Relaxed structures from a DFT study of gaseous AuCl(CNMe); name: chloro(methyl isocyanide)gold

They can include metastable forms and fragments. An ion may have rearranged or come apart. Learned potentials proposed many of the starting structures.

The neutral form of AuCl(CNMe) (1 Au, 2 C, 1 Cl, 3 H and 1 N atoms, singlet), relaxed in ωB97X-D3(BJ):
8
pbc="F F F"
Au -0.989 -0.661 2.465
Cl -1.804 -1.203 4.494
C -0.29 -0.194 0.723
N 0.127 0.085 -0.317
C 0.642 0.429 -1.6
H 0.539 -0.427 -2.267
H 0.08 1.275 -1.995
H 1.694 0.696 -1.502

The cation of AuCl(CNMe) (1 Au, 2 C, 1 Cl, 3 H and 1 N atoms, charge +1, doublet), relaxed in ωB97X-D3(BJ):
8
pbc="F F F"
Au -0.99 -0.671 2.513
Cl -1.771 -1.215 4.527
C -0.281 -0.186 0.706
N 0.126 0.089 -0.327
C 0.637 0.433 -1.623
H 0.581 -0.449 -2.26
H 0.027 1.239 -2.028
H 1.671 0.758 -1.507

The anion of AuCl(CNMe) (1 Au, 2 C, 1 Cl, 3 H and 1 N atoms, charge -1, doublet), relaxed in ωB97X-D3(BJ):
8
pbc="F F F"
Au -0.888 -0.453 1.971
Cl -0.489 -1.002 4.208
C -1.324 0.012 0.092
N -0.84 0.265 -1.013
C 0.609 0.287 -1.257
H 0.857 -0.438 -2.039
H 0.901 1.279 -1.617
H 1.174 0.049 -0.346
